Relaxed structures from a DFT study of interstitial N at the coincidence interface of Al3Sc(111) with two sheets of graphene

They can include metastable forms and reference structures, such as a clean host or a free molecule. Learned potentials proposed many of the starting structures, and made any amorphous part.

A periodic cell (Al81NSc27), relaxed in r2SCAN+rVV10:
109
Lattice="12.2402 0 0 0 12.2402 0 0 0 12.2402" pbc="T T T"
Al 4.069 2.048 2.026
Al 8.167 2.047 2.027
Al 12.235 2.012 2.026
Al 2.052 4.064 2.026
Al 6.117 4.071 2.026
Al 10.185 4.064 2.026
Al 4.075 6.113 2.026
Al 8.16 6.115 2.026
Al 12.238 6.114 2.026
Al 2.05 8.164 2.026
Al 6.118 8.158 2.026
Al 10.183 8.165 2.026
Al 0 10.217 2.025
Al 4.068 10.181 2.025
Al 8.166 10.181 2.026
Al 2.016 12.233 2.026
Al 6.118 12.234 2.026
Al 10.219 12.236 2.026
N 12.238 12.234 2.026
Al 2.05 2.046 4.083
Al 6.118 2.034 4.063
Al 10.185 2.046 4.083
Sc 4.079 4.075 4.067
Sc 8.156 4.076 4.068
Sc 12.238 4.061 4.062
Al 2.037 6.113 4.063
Al 6.118 6.114 4.061
Al 10.199 6.115 4.063
Sc 4.078 8.153 4.066
Sc 8.156 8.153 4.067
Sc 12.238 8.167 4.062
Al 2.05 10.182 4.082
Al 6.117 10.195 4.063
Al 10.185 10.182 4.083
Sc 4.065 12.234 4.062
Sc 8.17 12.234 4.063
Sc 12.238 12.234 4.182
Al 4.081 2.034 6.107
Al 8.154 2.034 6.107
Al 12.238 2.052 6.138
Al 2.036 4.077 6.107
Al 6.118 4.078 6.106
Al 10.197 4.078 6.107
Al 4.08 6.114 6.106
Al 8.153 6.113 6.107
Al 12.238 6.114 6.103
Al 2.037 8.15 6.106
Al 6.117 8.151 6.107
Al 10.199 8.15 6.107
Al 4.082 10.195 6.107
Al 8.153 10.195 6.107
Al 12.237 10.176 6.139
Al 2.057 12.234 6.138
Al 6.118 12.234 6.103
Al 10.179 12.235 6.138
Al 2.043 2.04 8.146
Al 6.118 2.037 8.146
Al 10.191 2.04 8.146
Sc 4.081 4.077 8.145
Sc 8.154 4.078 8.146
Sc 12.237 4.086 8.147
Al 2.041 6.114 8.146
Al 6.118 6.114 8.146
Al 10.194 6.114 8.146
Sc 12.238 8.142 8.145
Sc 4.081 8.151 8.146
Sc 8.154 8.151 8.146
Al 2.044 10.189 8.146
Al 6.117 10.191 8.146
Al 10.192 10.188 8.146
Sc 4.09 12.235 8.147
Sc 8.145 12.234 8.145
Sc 12.238 12.234 8.146
Al 4.082 2.034 10.185
Al 8.153 2.034 10.185
Al 12.238 2.052 10.153
Al 2.037 4.078 10.185
Al 6.118 4.078 10.185
Al 10.198 4.078 10.185
Al 4.082 6.115 10.185
Al 8.155 6.114 10.185
Al 12.237 6.114 10.189
Al 2.038 8.15 10.185
Al 6.117 8.151 10.185
Al 10.199 8.151 10.185
Al 4.081 10.194 10.185
Al 8.154 10.195 10.185
Al 12.238 10.177 10.153
Al 2.056 12.234 10.154
Al 6.118 12.235 10.189
Al 10.178 12.235 10.154
Sc 12.237 12.235 12.11
Al 2.05 2.046 12.209
Al 6.118 2.034 12.229
Al 10.185 2.047 12.21
Sc 4.079 4.075 12.225
Sc 8.157 4.076 12.226
Sc 12.237 4.062 12.23
Al 2.036 6.114 12.229
Al 6.118 6.114 12.23
Al 10.198 6.115 12.229
Sc 4.079 8.152 12.224
Sc 8.156 8.154 12.225
Sc 12.238 8.167 12.23
Al 2.05 10.182 12.209
Al 6.117 10.195 12.229
Al 10.185 10.183 12.209
Sc 4.065 12.235 12.229
Sc 8.17 12.235 12.23

A periodic cell (Al81NSc27), relaxed in r2SCAN+rVV10:
109
Lattice="12.2402 0 0 0 12.2402 0 0 0 12.2402" pbc="T T T"
Al 6.115 2.039 0
Al 6.133 -0.001 2.026
Al 4.102 2.039 2.031
Al 8.16 2.04 2.033
Al 12.099 2.096 1.975
Al 2.036 4.105 2.027
Al 6.114 4.072 2.033
Al 10.181 4.107 2.042
Al 4.068 6.12 2.032
Al 8.145 6.122 2.031
Al 12.234 6.139 2.027
Al 2.036 8.167 2.034
Al 6.117 8.152 2.031
Al 10.189 8.162 2.029
Al 4.102 10.189 2.042
Al 8.155 10.193 2.029
Al 12.23 10.197 2.006
Al 2.093 12.124 1.986
Al 10.188 12.237 2.004
N 1.164 1.189 2.878
Al 6.136 2.045 4.073
Al 10.187 2.066 4.077
Sc 4.076 4.08 4.073
Sc 8.149 4.091 4.077
Sc 12.211 4.156 4.098
Al 2.041 6.14 4.074
Al 6.117 6.121 4.071
Al 10.185 6.137 4.08
Sc 4.084 8.156 4.078
Sc 8.15 8.155 4.072
Sc 12.234 8.169 4.074
Al 2.062 10.198 4.077
Al 6.134 10.189 4.081
Al 10.179 10.187 4.076
Sc 4.159 12.212 4.101
Sc 8.162 12.237 4.075
Sc 12.226 12.234 4.079
Al 2.089 2.082 4.187
Al 4.103 2.031 6.124
Al 8.158 2.043 6.118
Al 12.232 2.064 6.116
Al 2.027 4.101 6.122
Al 6.114 4.083 6.117
Al 10.184 4.093 6.124
Al 4.078 6.119 6.118
Al 8.151 6.123 6.12
Al 12.226 6.137 6.121
Al 2.039 8.162 6.116
Al 6.12 8.156 6.119
Al 10.189 8.165 6.118
Al 4.088 10.189 6.125
Al 8.16 10.194 6.118
Al 12.233 10.187 6.125
Al 2.062 12.238 6.114
Al 6.134 12.229 6.123
Al 10.181 12.236 6.127
Al 2.034 2.039 8.147
Al 10.19 2.043 8.149
Al 2.039 10.195 8.149
Al 10.189 10.194 8.146
Sc 12.233 12.236 8.144
Sc 8.15 -0.001 8.157
Al 6.117 2.042 8.161
Sc 4.074 4.08 8.153
Sc 8.151 4.082 8.157
Sc 12.23 4.091 8.156
Al 2.037 6.121 8.159
Al 6.113 6.117 8.157
Al 10.187 6.124 8.156
Sc 4.076 8.155 8.156
Sc 8.15 8.155 8.158
Sc 12.236 8.156 8.155
Al 6.119 10.193 8.157
Sc 4.085 12.235 8.157
Al 2.04 0 10.172
Al 6.116 0 10.191
Al 4.066 2.039 10.19
Al 8.147 2.042 10.189
Al 12.235 2.045 10.171
Al 2.034 4.072 10.19
Al 6.11 4.075 10.197
Al 10.19 4.083 10.192
Al 4.069 6.116 10.196
Al 8.151 6.117 10.194
Al 12.237 6.122 10.191
Al 2.037 8.153 10.19
Al 6.111 8.155 10.194
Al 10.188 8.155 10.188
Al 4.079 10.195 10.192
Al 8.149 10.193 10.188
Al 12.228 10.19 10.176
Al 10.185 12.231 10.174
Al 2.037 2.043 12.202
Al 10.18 2.031 12.207
Sc 4.069 4.075 12.237
Sc 8.153 4.079 12.233
Sc 12.232 4.083 12.229
Al 2.034 6.12 12.238
Al 6.11 6.115 12.239
Al 10.19 6.121 12.228
Sc 4.074 8.16 12.234
Sc 8.15 8.154 12.23
Sc 12.232 8.155 12.223
Al 2.026 10.19 12.21
Al 6.114 10.195 12.228
Al 10.183 10.188 12.217
Sc 4.075 12.239 12.229
Sc 8.148 12.236 12.221
Sc 12.209 12.214 12.154

A periodic cell (Al54C64NSc18), relaxed in r2SCAN+rVV10 with the first 44 atoms held:
137
Lattice="8.6554 4.9972 0 -8.6554 4.9972 0 0 0 22.6063" pbc="T T T"
C -0.731 1.244 16.466
C 2.155 1.244 16.472
C -2.894 2.493 16.453
C -0.009 2.493 16.47
C 1.433 2.492 16.475
C 4.319 2.493 16.47
C -5.058 3.741 16.466
C -2.172 3.741 16.467
C -0.73 3.742 16.472
C 2.155 3.742 16.477
C 3.598 3.743 16.466
C 6.482 3.743 16.467
C -7.221 4.992 16.475
C -4.337 4.991 16.477
C -2.893 4.991 16.479
C -0.01 4.992 16.477
C 1.433 4.992 16.479
C 4.319 4.992 16.453
C 5.761 4.992 16.453
C 8.646 4.992 16.477
C -5.058 6.242 16.475
C -2.172 6.242 16.477
C -0.73 6.241 16.475
C 2.155 6.242 16.467
C 3.598 6.241 16.453
C 6.482 6.241 16.453
C -2.894 7.49 16.472
C -0.008 7.489 16.477
C 1.434 7.49 16.472
C 4.319 7.49 16.453
C -0.73 8.739 16.479
C 2.155 8.739 16.47
Al -2.2 2.061 20.087
Al 0.738 2.064 20.078
Al -6.503 4.604 20.078
Al -0.728 4.604 20.079
Al 5.04 4.607 20.087
Al -5.081 7.057 20.078
Al -2.149 7.057 20.079
Al 0.686 7.061 20.079
Al 3.625 7.058 20.087
Sc -3.615 4.575 20.22
Sc 2.155 4.575 20.22
Sc 7.925 4.575 20.22
Al -0.732 1.26 2.297
Sc 2.152 1.257 2.302
Al -5.062 3.754 2.3
Al -2.177 3.758 2.297
Al 0.716 3.757 2.295
Al 3.597 3.754 2.297
Al 6.485 3.757 2.294
Al -3.615 6.25 2.298
Sc -0.727 6.254 2.289
Al 2.157 6.25 2.296
Sc 5.04 6.252 2.304
Al 0.709 8.755 2.296
Al -0.732 4.593 4.646
Al -2.173 7.089 4.646
Al -2.178 2.099 4.663
Al 0.708 2.1 4.661
Al 3.598 2.088 4.661
Al -6.511 4.59 4.659
Sc -3.627 4.587 4.658
Sc 2.159 4.589 4.656
Al 5.041 4.583 4.662
Sc 7.921 4.6 4.657
Al 0.706 7.088 4.654
Al 3.591 7.085 4.66
Al 0.67 0.423 7.049
Al 2.168 2.941 7.036
Sc 5.054 2.917 7.013
Sc -0.736 2.955 7.011
Al -2.158 5.438 6.958
Al 0.733 5.413 7.044
Al 6.495 5.442 7.039
Sc 2.133 7.919 6.986
Al -0.736 7.96 7.046
Al -3.633 2.965 7.061
Al -5.046 5.402 7.062
Al 3.565 5.4 7.051
Sc 2.122 1.249 9.332
Sc 5.002 6.258 9.336
Al 0.837 3.766 9.402
Al 6.54 3.883 9.405
Sc -0.784 6.242 9.413
Al -0.759 1.286 9.514
Al -5.167 3.71 9.536
Al 3.59 3.742 9.507
Al 2.164 6.205 9.508
Al 0.655 8.813 9.508
Al -2.3 3.649 9.603
Al -3.79 6.221 9.606
N -2.32 5.356 10.234
C 0.007 0.049 13.145
C -2.156 1.299 13.138
C 0.728 1.298 13.137
C 2.171 1.299 13.132
C -4.321 2.55 13.137
C 0.007 2.549 13.148
C 2.892 2.549 13.139
C -6.484 3.797 13.144
C 2.17 3.798 13.145
C 5.056 3.797 13.146
C -5.762 5.046 13.139
C 2.891 5.047 13.144
C 4.334 5.046 13.135
C 7.22 5.046 13.145
C 2.171 6.296 13.147
C 5.056 6.296 13.129
C 2.892 7.545 13.143
C 0.728 8.794 13.148
C -1.435 2.549 13.15
C 4.336 2.548 13.151
C -3.599 3.798 13.153
C -2.156 3.799 13.166
C 0.728 3.797 13.152
C 6.498 3.797 13.152
C -4.319 5.047 13.154
C -1.436 5.047 13.183
C 0.005 5.047 13.168
C -3.598 6.296 13.166
C -2.156 6.296 13.182
C 0.727 6.296 13.158
C -1.436 7.544 13.168
C 0.007 7.545 13.159
Al 0.733 0.433 22.514
Al -3.615 2.886 22.516
Al 2.155 2.888 22.516
Al -5.081 5.429 22.514
Al -2.151 5.428 22.513
Al 0.693 5.428 22.513
Al 3.62 5.428 22.515
Al 6.462 5.429 22.515
Al -0.73 7.886 22.514
Sc -0.73 2.919 22.576
Sc 5.042 2.915 22.575
Sc 2.155 7.914 22.572

A periodic cell (Al54C64NSc18), relaxed in r2SCAN+rVV10 with the first 44 atoms held:
137
Lattice="8.6554 4.9972 0 -8.6554 4.9972 0 0 0 22.6063" pbc="T T T"
C -0.731 1.244 16.466
C 2.155 1.244 16.472
C -2.894 2.493 16.453
C -0.009 2.493 16.47
C 1.433 2.492 16.475
C 4.319 2.493 16.47
C -5.058 3.741 16.466
C -2.172 3.741 16.467
C -0.73 3.742 16.472
C 2.155 3.742 16.477
C 3.598 3.743 16.466
C 6.482 3.743 16.467
C -7.221 4.992 16.475
C -4.337 4.991 16.477
C -2.893 4.991 16.479
C -0.01 4.992 16.477
C 1.433 4.992 16.479
C 4.319 4.992 16.453
C 5.761 4.992 16.453
C 8.646 4.992 16.477
C -5.058 6.242 16.475
C -2.172 6.242 16.477
C -0.73 6.241 16.475
C 2.155 6.242 16.467
C 3.598 6.241 16.453
C 6.482 6.241 16.453
C -2.894 7.49 16.472
C -0.008 7.489 16.477
C 1.434 7.49 16.472
C 4.319 7.49 16.453
C -0.73 8.739 16.479
C 2.155 8.739 16.47
Al -2.2 2.061 20.087
Al 0.738 2.064 20.078
Al -6.503 4.604 20.078
Al -0.728 4.604 20.079
Al 5.04 4.607 20.087
Al -5.081 7.057 20.078
Al -2.149 7.057 20.079
Al 0.686 7.061 20.079
Al 3.625 7.058 20.087
Sc -3.615 4.575 20.22
Sc 2.155 4.575 20.22
Sc 7.925 4.575 20.22
Al -0.739 1.251 2.294
Sc 2.146 1.255 2.303
Al -5.061 3.754 2.299
Al -2.186 3.754 2.298
Al 0.701 3.753 2.299
Al 3.584 3.754 2.296
Al 6.479 3.753 2.298
Al 2.148 6.248 2.294
Sc 5.033 6.248 2.29
Al -3.623 6.254 2.3
Sc -0.736 6.252 2.303
Al 0.705 8.75 2.298
Al -2.184 2.092 4.646
Al 3.589 7.089 4.646
Al 0.694 2.093 4.663
Al 3.584 2.1 4.659
Al -6.505 4.591 4.664
Sc -3.627 4.602 4.66
Al -0.747 4.592 4.664
Sc 2.137 4.588 4.658
Al 5.029 4.596 4.657
Sc 7.921 4.587 4.658
Al -2.18 7.096 4.66
Al 0.709 7.09 4.661
Al 0.698 0.413 7.039
Al -3.629 2.91 6.959
Sc -0.766 2.923 7.015
Sc 5.026 2.949 6.987
Al 2.129 2.971 7.048
Al 0.697 5.41 7.04
Al 3.558 5.415 7.047
Al 6.492 5.415 7.045
Sc 2.161 7.92 7.013
Al -0.734 7.967 7.049
Al -5.041 5.428 7.064
Al -2.22 5.425 7.065
Sc 2.142 1.308 9.333
Sc -0.753 6.302 9.336
Al -0.682 1.161 9.401
Al 2.074 6.159 9.405
Sc 5.024 6.322 9.421
Al 0.674 3.783 9.521
Al 3.512 3.789 9.495
Al 6.533 3.789 9.504
Al -3.635 6.39 9.545
Al 0.717 8.782 9.519
Al -5.126 3.936 9.596
Al -2.144 3.935 9.603
N -3.638 3.105 10.226
C -2.083 1.273 13.137
C 0.801 1.272 13.128
C -1.362 2.522 13.141
C 0.08 2.522 13.136
C 2.967 2.523 13.134
C -6.41 3.771 13.146
C 0.802 3.771 13.143
C 2.245 3.772 13.141
C 5.13 3.771 13.141
C -8.575 5.02 13.136
C -5.688 5.019 13.14
C 2.966 5.02 13.145
C 4.409 5.021 13.141
C 7.294 5.02 13.138
C -6.41 6.27 13.126
C 2.245 6.269 13.149
C 5.129 6.271 13.146
C -4.246 7.519 13.142
C -2.082 8.768 13.144
C 0.803 8.768 13.143
C -4.247 2.523 13.165
C -3.526 3.771 13.17
C -2.084 3.771 13.159
C -4.245 5.019 13.159
C -1.362 5.02 13.159
C 0.081 5.021 13.154
C -3.525 6.269 13.152
C -2.083 6.27 13.159
C 0.802 6.269 13.153
C -1.361 7.519 13.153
C 0.081 7.519 13.152
C 2.967 7.519 13.154
Al 0.732 0.431 22.515
Al -3.62 2.888 22.517
Al 2.15 2.888 22.516
Al -5.086 5.428 22.514
Al -2.152 5.43 22.514
Al 0.686 5.427 22.514
Al 3.615 5.427 22.514
Al 6.459 5.425 22.514
Al -0.734 7.886 22.517
Sc -0.736 2.915 22.574
Sc 5.036 2.915 22.573
Sc 2.152 7.914 22.574

A periodic cell (Al54C64NSc18), relaxed in r2SCAN+rVV10 with the first 44 atoms held:
137
Lattice="8.6554 4.9972 0 -8.6554 4.9972 0 0 0 22.6063" pbc="T T T"
C -0.731 1.244 16.466
C 2.155 1.244 16.472
C -2.894 2.493 16.453
C -0.009 2.493 16.47
C 1.433 2.492 16.475
C 4.319 2.493 16.47
C -5.058 3.741 16.466
C -2.172 3.741 16.467
C -0.73 3.742 16.472
C 2.155 3.742 16.477
C 3.598 3.743 16.466
C 6.482 3.743 16.467
C -7.221 4.992 16.475
C -4.337 4.991 16.477
C -2.893 4.991 16.479
C -0.01 4.992 16.477
C 1.433 4.992 16.479
C 4.319 4.992 16.453
C 5.761 4.992 16.453
C 8.646 4.992 16.477
C -5.058 6.242 16.475
C -2.172 6.242 16.477
C -0.73 6.241 16.475
C 2.155 6.242 16.467
C 3.598 6.241 16.453
C 6.482 6.241 16.453
C -2.894 7.49 16.472
C -0.008 7.489 16.477
C 1.434 7.49 16.472
C 4.319 7.49 16.453
C -0.73 8.739 16.479
C 2.155 8.739 16.47
Al -2.2 2.061 20.087
Al 0.738 2.064 20.078
Al -6.503 4.604 20.078
Al -0.728 4.604 20.079
Al 5.04 4.607 20.087
Al -5.081 7.057 20.078
Al -2.149 7.057 20.079
Al 0.686 7.061 20.079
Al 3.625 7.058 20.087
Sc -3.615 4.575 20.22
Sc 2.155 4.575 20.22
Sc 7.925 4.575 20.22
Al -0.735 1.253 2.299
Sc 2.153 1.258 2.29
Al -5.06 3.758 2.296
Al -2.178 3.754 2.298
Al 0.71 3.758 2.295
Al 3.589 3.758 2.297
Al 6.474 3.754 2.301
Al -3.619 6.25 2.296
Sc -0.735 6.252 2.304
Al 2.148 6.257 2.298
Sc 5.032 6.255 2.303
Al 0.703 8.756 2.298
Al 0.704 2.093 4.647
Al -6.509 4.593 4.647
Al -2.18 2.088 4.663
Al 3.584 2.091 4.656
Sc -3.619 4.59 4.657
Al -0.737 4.584 4.664
Sc 2.144 4.6 4.659
Al 5.022 4.59 4.66
Sc 7.907 4.588 4.66
Al -2.186 7.086 4.662
Al 0.7 7.097 4.664
Al 3.585 7.098 4.663
Al 0.719 0.443 6.961
Al -3.612 2.942 7.037
Sc -0.727 2.919 7.015
Sc 5.009 2.922 6.988
Al 2.139 2.962 7.049
Al -5.047 5.415 7.047
Al 0.715 5.442 7.042
Al 3.545 5.421 7.049
Sc 2.139 7.952 7.013
Al -2.215 5.4 7.053
Al 6.484 5.403 7.062
Al -0.757 7.962 7.064
Sc 4.993 6.247 9.332
Sc -0.78 6.257 9.336
Sc 2.091 1.244 9.422
Al -4.946 3.768 9.399
Al 0.758 3.882 9.408
Al -2.194 3.743 9.516
Al 6.359 3.711 9.545
Al 3.527 3.817 9.501
Al -3.617 6.204 9.511
Al 2.114 6.283 9.523
Al -0.921 1.228 9.598
Al 0.575 8.645 9.605
N 0.545 0.36 10.227
C -2.097 1.248 13.139
C -4.263 2.499 13.127
C -1.376 2.497 13.144
C 2.951 2.498 13.143
C -6.427 3.747 13.145
C -3.541 3.747 13.135
C -2.098 3.747 13.141
C 2.229 3.748 13.148
C 5.115 3.746 13.143
C -5.705 4.996 13.139
C -4.262 4.996 13.139
C 2.95 4.996 13.142
C 4.393 4.996 13.134
C -6.427 6.246 13.149
C -3.541 6.245 13.145
C 2.229 6.246 13.146
C 5.114 6.245 13.124
C -4.262 7.495 13.144
C 2.95 7.495 13.138
C 0.786 1.248 13.167
C 0.067 2.497 13.155
C 0.787 3.747 13.15
C -8.59 4.997 13.174
C -1.377 4.996 13.151
C 0.066 4.997 13.155
C 7.28 4.996 13.16
C -2.098 6.246 13.154
C 0.787 6.246 13.157
C -1.377 7.495 13.161
C 0.065 7.495 13.164
C -2.098 8.744 13.154
C 0.786 8.745 13.164
Al 0.732 0.431 22.513
Al -3.618 2.889 22.517
Al 2.152 2.889 22.514
Al -5.08 5.428 22.513
Al -2.153 5.428 22.515
Al 0.689 5.43 22.514
Al 3.615 5.43 22.515
Al 6.457 5.429 22.515
Al -0.733 7.883 22.516
Sc -0.731 2.916 22.575
Sc 5.038 2.916 22.573
Sc 2.152 7.916 22.576

A periodic cell (Al54C64NSc18), relaxed in r2SCAN+rVV10 with the first 44 atoms held:
137
Lattice="8.6554 4.9972 0 -8.6554 4.9972 0 0 0 22.6063" pbc="T T T"
C -0.731 1.244 16.466
C 2.155 1.244 16.472
C -2.894 2.493 16.453
C -0.009 2.493 16.47
C 1.433 2.492 16.475
C 4.319 2.493 16.47
C -5.058 3.741 16.466
C -2.172 3.741 16.467
C -0.73 3.742 16.472
C 2.155 3.742 16.477
C 3.598 3.743 16.466
C 6.482 3.743 16.467
C -7.221 4.992 16.475
C -4.337 4.991 16.477
C -2.893 4.991 16.479
C -0.01 4.992 16.477
C 1.433 4.992 16.479
C 4.319 4.992 16.453
C 5.761 4.992 16.453
C 8.646 4.992 16.477
C -5.058 6.242 16.475
C -2.172 6.242 16.477
C -0.73 6.241 16.475
C 2.155 6.242 16.467
C 3.598 6.241 16.453
C 6.482 6.241 16.453
C -2.894 7.49 16.472
C -0.008 7.489 16.477
C 1.434 7.49 16.472
C 4.319 7.49 16.453
C -0.73 8.739 16.479
C 2.155 8.739 16.47
Al -2.2 2.061 20.087
Al 0.738 2.064 20.078
Al -6.503 4.604 20.078
Al -0.728 4.604 20.079
Al 5.04 4.607 20.087
Al -5.081 7.057 20.078
Al -2.149 7.057 20.079
Al 0.686 7.061 20.079
Al 3.625 7.058 20.087
Sc -3.615 4.575 20.22
Sc 2.155 4.575 20.22
Sc 7.925 4.575 20.22
Al -0.735 1.257 2.32
Sc 2.147 1.255 2.307
Al -5.061 3.754 2.308
Al -2.176 3.751 2.32
Al 0.706 3.751 2.32
Al 3.589 3.754 2.307
Al 6.48 3.755 2.308
Al -3.619 6.248 2.307
Sc -0.734 6.247 2.308
Al 2.15 6.249 2.308
Sc 5.037 6.253 2.308
Al 0.704 8.752 2.307
Al -2.17 2.096 4.684
Al 0.698 2.095 4.684
Al 3.59 2.087 4.668
Al -6.505 4.59 4.667
Sc -3.623 4.589 4.682
Al -0.737 4.579 4.686
Sc 2.149 4.59 4.682
Al 5.032 4.591 4.669
Sc 7.919 4.588 4.681
Al -2.174 7.087 4.669
Al 0.703 7.088 4.666
Al 3.593 7.084 4.668
Sc 5.032 2.924 7.001
Sc 2.147 7.923 6.998
Al 0.709 0.415 7.059
Al -3.636 2.932 7.071
Sc -0.736 2.923 7.13
Al 2.159 2.933 7.066
Al -5.023 5.398 7.075
Al -2.19 5.433 7.072
Al 0.712 5.437 7.068
Al 3.543 5.396 7.077
Al 6.466 5.412 7.061
Al -0.738 7.985 7.082
Al -0.745 1.032 9.398
Al -2.351 3.862 9.423
Al 0.883 3.874 9.416
Sc -6.466 6.235 9.377
Sc 4.979 6.231 9.38
Sc -0.741 6.323 9.381
Al -5.069 3.759 9.525
Al 3.592 3.759 9.528
Al 6.461 3.752 9.548
Al -3.624 6.265 9.541
Al 2.145 6.269 9.538
Al 0.71 8.753 9.542
N -0.727 2.905 9.567
C -2.114 1.256 13.093
C 0.769 1.256 13.094
C -4.28 2.507 13.105
C -1.393 2.505 13.098
C 0.048 2.506 13.099
C 2.936 2.506 13.107
C -6.443 3.754 13.119
C -3.558 3.755 13.11
C -2.116 3.754 13.104
C 0.771 3.754 13.106
C 2.213 3.755 13.113
C 5.098 3.754 13.116
C -8.607 5.003 13.111
C -5.72 5.003 13.108
C -4.279 5.004 13.117
C -1.393 5.004 13.112
C 0.049 5.004 13.114
C 2.934 5.004 13.118
C 4.375 5.003 13.107
C 7.263 5.003 13.109
C -6.442 6.253 13.095
C -3.557 6.253 13.121
C -2.115 6.253 13.124
C 0.771 6.253 13.127
C 2.212 6.253 13.124
C 5.097 6.253 13.091
C -4.278 7.503 13.118
C -1.393 7.502 13.127
C 0.049 7.502 13.13
C 2.933 7.503 13.12
C -2.115 8.751 13.12
C 0.77 8.751 13.123
Al 0.73 0.432 22.52
Al -3.615 2.888 22.523
Al 2.15 2.888 22.521
Al -5.081 5.427 22.521
Al -2.151 5.426 22.519
Al 0.689 5.425 22.52
Al 3.616 5.428 22.52
Al 6.461 5.428 22.52
Al -0.733 7.884 22.522
Sc -0.732 2.915 22.594
Sc 5.038 2.915 22.575
Sc 2.154 7.913 22.576

A periodic cell (Al54C64NSc18), relaxed in r2SCAN+rVV10 with the first 44 atoms held:
137
Lattice="8.6554 4.9972 0 -8.6554 4.9972 0 0 0 22.6063" pbc="T T T"
C -0.731 1.244 16.466
C 2.155 1.244 16.472
C -2.894 2.493 16.453
C -0.009 2.493 16.47
C 1.433 2.492 16.475
C 4.319 2.493 16.47
C -5.058 3.741 16.466
C -2.172 3.741 16.467
C -0.73 3.742 16.472
C 2.155 3.742 16.477
C 3.598 3.743 16.466
C 6.482 3.743 16.467
C -7.221 4.992 16.475
C -4.337 4.991 16.477
C -2.893 4.991 16.479
C -0.01 4.992 16.477
C 1.433 4.992 16.479
C 4.319 4.992 16.453
C 5.761 4.992 16.453
C 8.646 4.992 16.477
C -5.058 6.242 16.475
C -2.172 6.242 16.477
C -0.73 6.241 16.475
C 2.155 6.242 16.467
C 3.598 6.241 16.453
C 6.482 6.241 16.453
C -2.894 7.49 16.472
C -0.008 7.489 16.477
C 1.434 7.49 16.472
C 4.319 7.49 16.453
C -0.73 8.739 16.479
C 2.155 8.739 16.47
Al -2.2 2.061 20.087
Al 0.738 2.064 20.078
Al -6.503 4.604 20.078
Al -0.728 4.604 20.079
Al 5.04 4.607 20.087
Al -5.081 7.057 20.078
Al -2.149 7.057 20.079
Al 0.686 7.061 20.079
Al 3.625 7.058 20.087
Sc -3.615 4.575 20.22
Sc 2.155 4.575 20.22
Sc 7.925 4.575 20.22
Al -0.736 1.264 2.3
Sc 2.145 1.257 2.297
Al -5.061 3.757 2.297
Al -2.179 3.759 2.301
Al 0.704 3.759 2.303
Al 3.586 3.757 2.296
Al 6.48 3.76 2.297
Al -3.622 6.253 2.296
Sc -0.736 6.256 2.295
Al 2.149 6.254 2.297
Sc 5.037 6.256 2.298
Al 0.702 8.758 2.296
Sc 7.917 4.597 4.649
Al -2.173 2.101 4.668
Al 0.698 2.101 4.668
Al 3.582 2.097 4.654
Al -6.511 4.594 4.652
Sc -3.627 4.598 4.653
Al -0.738 4.591 4.664
Sc 2.149 4.599 4.653
Al 5.033 4.594 4.652
Al -2.173 7.088 4.668
Al 0.699 7.089 4.666
Al 3.598 7.093 4.656
Al 0.676 0.406 7.031
Al -3.605 2.97 7.035
Al 2.121 2.971 7.034
Sc 4.995 2.955 6.983
Al -5.047 5.433 7.021
Al -2.205 5.436 7.044
Al 0.721 5.436 7.045
Al 3.562 5.432 7.023
Al 6.494 5.404 7.031
Sc 2.179 7.952 6.985
Sc -0.742 2.929 7.058
Al -0.742 7.953 7.059
Sc 2.131 1.246 9.308
Sc 5.035 6.242 9.309
Sc -0.744 6.184 9.417
Al -3.687 6.302 9.422
Al 2.197 6.295 9.422
Al -0.743 1.126 9.461
Al -5.019 3.781 9.497
Al 3.526 3.783 9.495
Al 6.471 3.752 9.5
Al 0.698 8.753 9.496
Al -2.293 3.67 9.662
Al 0.8 3.671 9.669
N -0.749 4.401 10.266
C -2.03 1.236 13.136
C 0.852 1.235 13.134
C -4.196 2.485 13.14
C 3.018 2.485 13.139
C -6.36 3.733 13.142
C 5.182 3.733 13.139
C -8.523 4.982 13.14
C -5.637 4.982 13.135
C 4.459 4.982 13.135
C 7.346 4.982 13.139
C -6.359 6.233 13.129
C 5.181 6.232 13.129
C -4.195 7.481 13.143
C 3.017 7.481 13.144
C -2.031 8.73 13.143
C 0.853 8.73 13.145
C -1.31 2.485 13.153
C 0.132 2.485 13.151
C -3.473 3.734 13.154
C -2.031 3.735 13.171
C 0.853 3.735 13.166
C 2.296 3.734 13.154
C -4.195 4.983 13.151
C -1.31 4.983 13.186
C 0.132 4.983 13.185
C 3.017 4.983 13.151
C -3.474 6.232 13.153
C -2.031 6.23 13.17
C 0.853 6.231 13.169
C 2.296 6.232 13.156
C -1.31 7.48 13.156
C 0.132 7.481 13.157
Al 0.731 0.434 22.512
Al -3.617 2.889 22.516
Al 2.149 2.888 22.515
Al -5.083 5.43 22.513
Al -2.153 5.43 22.513
Al 0.688 5.429 22.512
Al 3.616 5.431 22.514
Al 6.458 5.43 22.513
Al -0.734 7.887 22.513
Sc -0.733 2.919 22.578
Sc 5.037 2.917 22.576
Sc 2.152 7.915 22.576
